Relaxed structures: P63/mmc Nb4AlC3(0001) on I-42d AgGaSe2(103)

8 cells of Nb4AlC3(0001) on 1 of AgGaSe2(103), with [11-20] along [010]; the film is strained by −3.2% and −4.6% in the plane and +3.1% along its normal. The learned potential PET-MAD placed the film on the substrate, for up to three pairs of terminations. DFT then relaxed up to 6 Å on each side of the interface, with the rest of the substrate held and the rest of the film rigid, and the same atoms of each slab alone.

The interface (16 Ag, 8 Al, 24 C, 16 Ga, 32 Nb and 32 Se atoms), relaxed in r2SCAN+rVV10:
128
Lattice="5.9815 0 0 -2.9908 10.5121 0 0 0 50.4" pbc="T T F"
Se -2.026 8.369 7.207
Se 4.456 4.086 7.675
Ag -0.163 9.803 7.957
Ag -0.578 6.463 8.272
Ga -0.436 2.608 9.01
Se 4.719 0.373 9.17
Ga 3.057 8.787 9.332
Se 1.507 6.953 9.844
Ag 3.279 4.878 9.89
Se 1.344 2.982 10.543
Ag 2.841 0.858 11.015
Se -1.526 9.169 11.286
Ga 0.045 7.377 11.716
Se -1.341 5.42 12.105
Ga 0 3.457 12.51
Se 4.486 1.624 12.996
Ag 2.991 9.989 13.289
Se 1.311 8 13.679
Ag 2.991 6.01 14.069
Se 1.495 3.863 14.362
Ga 2.991 2.03 14.848
Se 1.679 0.04 15.237
Ga 0 8.562 15.627
Se -1.495 6.73 16.112
Ag 0 4.583 16.406
Se 4.302 2.593 16.796
Ag 0 0.603 17.185
Se 1.495 8.968 17.479
Ga 2.991 7.135 17.965
Se 1.679 5.146 18.354
Ga 2.991 3.156 18.744
Se 1.495 1.323 19.229
Ag 0 9.688 19.523
Se -1.679 7.698 19.913
Ag 0 5.708 20.302
Se 4.486 3.561 20.596
Ga 0 1.729 21.081
Se 1.679 10.251 21.471
Ga 2.991 8.261 21.861
Se 1.495 6.428 22.346
Ag 2.991 4.281 22.64
Se 1.311 2.291 23.029
Ag 2.991 0.301 23.419
Se -1.495 8.667 23.713
Ga 0 6.834 24.198
Se -1.311 4.844 24.588
Ga 0 2.854 24.977
Se 4.486 1.021 25.463
Ag 2.991 9.387 25.757
Se 1.204 7.498 26.255
Ag 2.916 5.55 26.389
Se 1.573 3.318 26.729
Ga 2.921 1.398 27.265
Se -1.455 10.031 27.803
Ga -0.169 8.058 28.246
Se -1.696 6.219 28.59
Ag 0.169 4.404 28.666
Se 4.611 2.101 28.81
Ag 5.065 0.358 30.751
Ga 4.048 3.038 30.923
Se 1.689 4.027 30.902
Ga 3.823 6.415 30.933
Se 0.628 8.032 30.963
Se 1.867 0.389 31.07
Nb 0.498 9.941 32.987
Nb 1.978 2.115 33.054
Nb 0.517 4.692 33.122
Nb 3.476 4.702 33.061
Nb -0.962 7.332 33.08
Nb 2.022 7.347 33.082
Nb -2.488 9.992 33.092
Nb 4.97 2.061 33.18
C 1.998 0.331 34.297
C 4.97 0.306 34.304
C 0.498 2.985 34.299
C 3.482 2.958 34.319
C -1 5.591 34.294
C 1.993 5.596 34.293
C 0.516 8.229 34.298
C 3.512 8.227 34.28
Nb 0.491 1.228 35.633
Nb 3.486 1.21 35.634
Nb -0.992 3.856 35.637
Nb 0.503 6.469 35.625
Nb 3.49 6.463 35.614
Nb -0.989 9.09 35.627
Nb 2.003 9.106 35.627
Nb 1.993 3.841 35.652
C 1.993 2.1 37.008
C 4.983 2.098 37.007
C 0.497 4.727 37.006
C 3.486 4.729 37.006
C -0.999 7.354 36.998
C 1.993 7.354 37.004
C -2.489 9.983 36.997
C 0.5 9.978 37
Nb 1.991 0.356 38.359
Nb 4.982 0.356 38.359
Nb 0.496 2.984 38.359
Nb 3.487 2.984 38.359
Nb -1 5.612 38.359
Nb 1.991 5.612 38.359
Nb 0.496 8.24 38.359
Nb 3.487 8.24 38.359
C 0.497 1.237 39.691
C 3.488 1.237 39.691
C -0.998 3.865 39.691
C 1.993 3.865 39.691
C 0.497 6.493 39.691
C 3.488 6.493 39.691
C -0.998 9.121 39.691
C 1.993 9.121 39.691
Nb 1.994 2.121 40.931
Nb 4.985 2.121 40.931
Nb 0.499 4.749 40.931
Nb 3.489 4.749 40.931
Nb -0.997 7.377 40.931
Nb 1.994 7.377 40.931
Nb -2.492 10.005 40.931
Nb 0.499 10.005 40.931
Al 1.996 0.369 43.195
Al 4.987 0.369 43.195
Al 0.5 2.997 43.195
Al 3.491 2.997 43.195
Al -0.995 5.625 43.195
Al 1.996 5.625 43.195
Al 0.5 8.253 43.195
Al 3.491 8.253 43.195

The strained slab of P63/mmc Nb4AlC3(0001) alone (8 Al, 24 C and 32 Nb atoms), relaxed in r2SCAN+rVV10:
64
Lattice="5.9815 0 0 -2.9908 10.5121 0 0 0 24" pbc="T T F"
Nb 1.985 2.091 6.967
Nb 4.976 2.091 6.967
Nb 0.49 4.719 6.967
Nb 3.481 4.719 6.967
Nb -1.006 7.347 6.967
Nb 1.985 7.347 6.967
Nb -2.501 9.975 6.967
Nb 0.49 9.975 6.967
C 1.985 0.343 8.144
C 4.976 0.343 8.144
C 0.49 2.971 8.144
C 3.48 2.971 8.144
C -1.006 5.599 8.144
C 1.985 5.599 8.144
C 0.49 8.227 8.144
C 3.48 8.227 8.144
Nb 0.489 1.222 9.495
Nb 3.479 1.222 9.495
Nb -1.007 3.85 9.495
Nb 1.984 3.85 9.495
Nb 0.489 6.478 9.495
Nb 3.479 6.478 9.495
Nb -1.007 9.106 9.495
Nb 1.984 9.106 9.495
C 1.985 2.105 10.865
C 4.976 2.105 10.866
C 0.49 4.733 10.866
C 3.481 4.733 10.865
C -1.006 7.361 10.865
C 1.985 7.361 10.866
C -2.501 9.989 10.865
C 0.49 9.989 10.866
Nb 1.986 0.361 12.222
Nb 4.976 0.361 12.222
Nb 0.49 2.989 12.222
Nb 3.481 2.989 12.222
Nb -1.005 5.617 12.222
Nb 1.986 5.617 12.222
Nb 0.49 8.245 12.222
Nb 3.481 8.245 12.222
C 0.492 1.243 13.553
C 3.483 1.243 13.553
C -1.004 3.871 13.553
C 1.987 3.871 13.553
C 0.492 6.499 13.553
C 3.483 6.499 13.553
C -1.004 9.127 13.553
C 1.987 9.127 13.553
Nb 1.989 2.127 14.793
Nb 4.979 2.127 14.793
Nb 0.493 4.755 14.793
Nb 3.484 4.755 14.793
Nb -1.002 7.383 14.793
Nb 1.989 7.383 14.793
Nb -2.498 10.011 14.793
Nb 0.493 10.011 14.793
Al 1.99 0.374 17.057
Al 4.981 0.374 17.057
Al 0.495 3.003 17.057
Al 3.486 3.003 17.057
Al -1.001 5.63 17.057
Al 1.99 5.63 17.057
Al 0.495 8.258 17.057
Al 3.486 8.258 17.057

The interface (16 Ag, 8 Al, 24 C, 16 Ga, 32 Nb and 32 Se atoms), relaxed in r2SCAN+rVV10:
128
Lattice="5.9815 0 0 -2.9908 10.5121 0 0 0 50.4" pbc="T T F"
Se 1.321 9.375 7.104
Se 1.676 5.688 8.166
Ga 2.454 7.963 8.414
Se 1.501 1.928 9.233
Ag 0.335 10.357 9.253
Ga 2.653 3.962 9.425
Se -1.708 8.417 9.894
Ag 0.046 6.455 10.136
Se 4.632 4.233 10.661
Ga 0.023 2.232 11.097
Se 4.624 0.317 11.497
Ga 3.011 8.865 11.883
Se 1.475 7.037 12.329
Ag 2.985 4.894 12.628
Se 1.311 2.894 13.053
Ag 2.991 0.905 13.442
Se -1.495 9.27 13.736
Ga 0 7.437 14.221
Se -1.311 5.447 14.611
Ga 0 3.457 15.001
Se 4.486 1.624 15.486
Ag 2.991 9.989 15.78
Se 1.311 8 16.169
Ag 2.991 6.01 16.559
Se 1.495 3.863 16.853
Ga 2.991 2.03 17.338
Se 1.679 0.04 17.728
Ga 0 8.562 18.117
Se -1.495 6.73 18.603
Ag 0 4.583 18.897
Se 4.302 2.593 19.286
Ag 0 0.603 19.676
Se 1.495 8.968 19.97
Ga 2.991 7.135 20.455
Se 1.679 5.146 20.845
Ga 2.991 3.156 21.234
Se 1.495 1.323 21.72
Ag 0 9.688 22.013
Se -1.679 7.698 22.403
Ag 0 5.708 22.793
Se 4.486 3.561 23.086
Ga 0 1.729 23.572
Se 1.679 10.251 23.961
Ga 2.991 8.261 24.351
Se 1.495 6.428 24.836
Ag 2.991 4.281 25.13
Se 1.311 2.291 25.52
Ag 2.991 0.301 25.909
Se -1.495 8.667 26.203
Ga 0.054 6.848 26.724
Se 4.545 4.985 27.151
Ga -0.179 2.939 27.301
Se 4.539 0.989 27.978
Se 1.473 7.754 28.49
Ag -2.441 9.541 28.564
Se 1.538 3.575 28.767
Ag 3.14 5.86 29.347
Ga 2.995 1.857 29.645
Ag 4.915 0.066 30.756
Se 1.639 0.309 30.938
Ag 0.66 4.769 30.9
Ga 1.445 7.893 30.952
Se -1.159 7.26 31.058
Se 3.742 3.587 31.166
Nb 3.542 1.324 33.123
Nb -0.95 9.166 33.135
Nb 0.537 1.292 33.173
Nb 2.078 3.944 33.241
Nb 0.505 6.562 33.199
Nb 3.547 6.578 33.219
Nb 2.021 9.203 33.222
Nb -0.915 3.923 33.292
C 2.037 0.435 34.374
C 5.019 0.442 34.397
C 0.579 3.025 34.41
C 3.544 3.037 34.428
C -0.967 5.683 34.44
C 2.037 5.681 34.418
C 0.531 8.309 34.411
C 3.535 8.303 34.39
Nb 2.044 2.177 35.742
Nb 5.034 2.169 35.749
Nb 2.03 7.429 35.739
Nb -2.452 10.054 35.722
Nb 0.536 10.064 35.722
Nb 0.548 4.808 35.755
Nb 3.531 4.8 35.766
Nb -0.961 7.428 35.757
C 0.547 1.28 37.107
C 3.538 1.284 37.115
C -0.952 3.913 37.126
C 2.039 3.909 37.121
C 0.54 6.549 37.117
C 3.53 6.551 37.117
C -0.954 9.178 37.109
C 2.037 9.179 37.107
Nb 2.038 0.401 38.472
Nb 5.029 0.401 38.472
Nb 0.543 3.029 38.472
Nb 3.534 3.029 38.472
Nb -0.953 5.657 38.472
Nb 2.038 5.657 38.472
Nb 0.543 8.285 38.472
Nb 3.534 8.285 38.472
C 2.04 2.148 39.803
C 5.031 2.148 39.803
C 0.544 4.776 39.803
C 3.535 4.776 39.803
C -0.951 7.404 39.803
C 2.04 7.404 39.803
C -2.446 10.032 39.803
C 0.544 10.032 39.803
Nb 0.546 1.264 41.043
Nb 3.536 1.264 41.043
Nb -0.95 3.892 41.043
Nb 2.041 3.892 41.043
Nb 0.546 6.52 41.043
Nb 3.536 6.52 41.043
Nb -0.95 9.148 41.043
Nb 2.041 9.148 41.043
Al 2.043 0.388 43.308
Al 5.033 0.388 43.308
Al 0.547 3.016 43.308
Al 3.538 3.016 43.308
Al -0.948 5.644 43.308
Al 2.043 5.644 43.308
Al 0.547 8.272 43.308
Al 3.538 8.272 43.308
